Relaxed structures: P212121 Rb2S5(001) on P63mc CdS(10-10)

3 cells of Rb2S5(001) on 5 of CdS(10-10), with [100] along [0001]; the film is strained by +3.1% and +1.4% in the plane and −1.5% along its normal. The learned potential PET-MAD placed the film on the substrate, for up to three pairs of terminations. DFT then relaxed up to 6 Å on each side of the interface, with the rest of the substrate held and the rest of the film rigid, and the same atoms of each slab alone.

The strained slab of P212121 Rb2S5(001) alone (36 Rb and 90 S atoms), relaxed in r2SCAN+rVV10:
126
Lattice="0 6.7608 0 -20.7462 0 0 0 0 38.4" pbc="T T F"
S -14.205 5.901 7.229
S -7.292 5.903 7.227
S -0.371 5.905 7.228
Rb -16.733 2.499 7.811
Rb -9.818 2.501 7.811
Rb -2.903 2.502 7.811
S -20.237 2.667 7.825
S -13.322 2.665 7.826
S -6.407 2.666 7.825
S -19.719 4.632 8.068
S -12.804 4.631 8.068
S -5.891 4.632 8.065
S -15.946 5.897 8.386
S -9.03 5.898 8.387
S -2.112 5.9 8.385
S -15.712 0.202 10.127
S -8.796 0.203 10.129
S -1.881 0.204 10.127
Rb -19.17 0.434 10.251
Rb -12.254 0.432 10.251
Rb -5.338 0.431 10.251
Rb -14.478 3.798 10.864
Rb -7.563 3.797 10.862
Rb -0.647 3.798 10.862
S -17.941 3.539 11.007
S -11.025 3.539 11.007
S -4.11 3.538 11.007
S -17.641 2.421 12.705
S -10.726 2.421 12.705
S -3.811 2.421 12.705
S -13.906 1.33 13.175
S -6.99 1.33 13.175
S -0.075 1.33 13.175
S -20.254 6.117 13.228
S -13.338 6.117 13.228
S -6.423 6.117 13.228
Rb -16.825 5.785 13.348
Rb -9.909 5.785 13.348
Rb -2.994 5.785 13.348
S -19.296 2.527 13.957
S -12.38 2.527 13.957
S -5.465 2.527 13.957
S -15.915 3.369 15.849
S -9 3.369 15.849
S -2.084 3.369 15.849
Rb -20.265 0.069 16.407
Rb -13.349 0.069 16.407
Rb -6.434 0.069 16.407
S -16.792 6.617 16.511
S -9.877 6.617 16.511
S -2.961 6.617 16.511
S -17.384 4.662 16.621
S -10.469 4.662 16.621
S -3.553 4.662 16.621
S -14.206 3.396 17.023
S -7.29 3.396 17.023
S -0.375 3.396 17.023
S -14.446 2.315 18.745
S -7.531 2.315 18.745
S -0.615 2.315 18.745
Rb -17.944 2.139 18.895
Rb -11.028 2.139 18.895
Rb -4.113 2.139 18.895
Rb -15.636 5.506 19.47
Rb -8.72 5.506 19.47
Rb -1.805 5.506 19.47
S -19.075 5.746 19.641
S -12.16 5.746 19.641
S -5.244 5.746 19.641
S -19.423 0.102 21.326
S -12.508 0.102 21.326
S -5.592 0.102 21.326
S -16.241 1.193 21.787
S -9.326 1.193 21.787
S -2.411 1.193 21.787
S -16.793 3.171 21.844
S -9.877 3.171 21.844
S -2.962 3.171 21.844
Rb -20.22 3.504 21.967
Rb -13.305 3.504 21.967
Rb -6.389 3.504 21.967
S -17.762 0.01 22.582
S -10.846 0.01 22.582
S -3.931 0.01 22.582
S -14.236 5.922 24.459
S -7.32 5.922 24.459
S -0.405 5.922 24.459
Rb -16.782 2.465 25.029
Rb -9.866 2.465 25.029
Rb -2.951 2.465 25.029
S -20.254 2.675 25.124
S -13.339 2.675 25.124
S -6.423 2.675 25.124
S -19.675 4.635 25.233
S -12.76 4.635 25.233
S -5.844 4.635 25.233
S -15.934 5.896 25.649
S -9.019 5.896 25.649
S -2.104 5.896 25.649
S -15.674 0.219 27.373
S -8.758 0.219 27.373
S -1.843 0.219 27.373
Rb -19.134 0.392 27.501
Rb -12.219 0.392 27.501
Rb -5.303 0.392 27.501
Rb -14.46 3.779 28.11
Rb -7.545 3.779 28.11
Rb -0.629 3.779 28.11
S -17.905 3.605 28.247
S -10.989 3.605 28.247
S -4.074 3.605 28.247
S -17.568 2.466 29.916
S -10.653 2.466 29.916
S -3.737 2.466 29.916
S -20.734 1.266 30.378
S -13.819 1.266 30.378
S -6.904 1.266 30.378
Rb -16.879 5.868 30.569
Rb -9.963 5.868 30.569
Rb -3.048 5.868 30.569
S -20.294 6.042 30.567
S -13.378 6.042 30.567
S -6.463 6.042 30.567
S -19.233 2.454 31.187
S -12.317 2.454 31.187
S -5.402 2.454 31.187
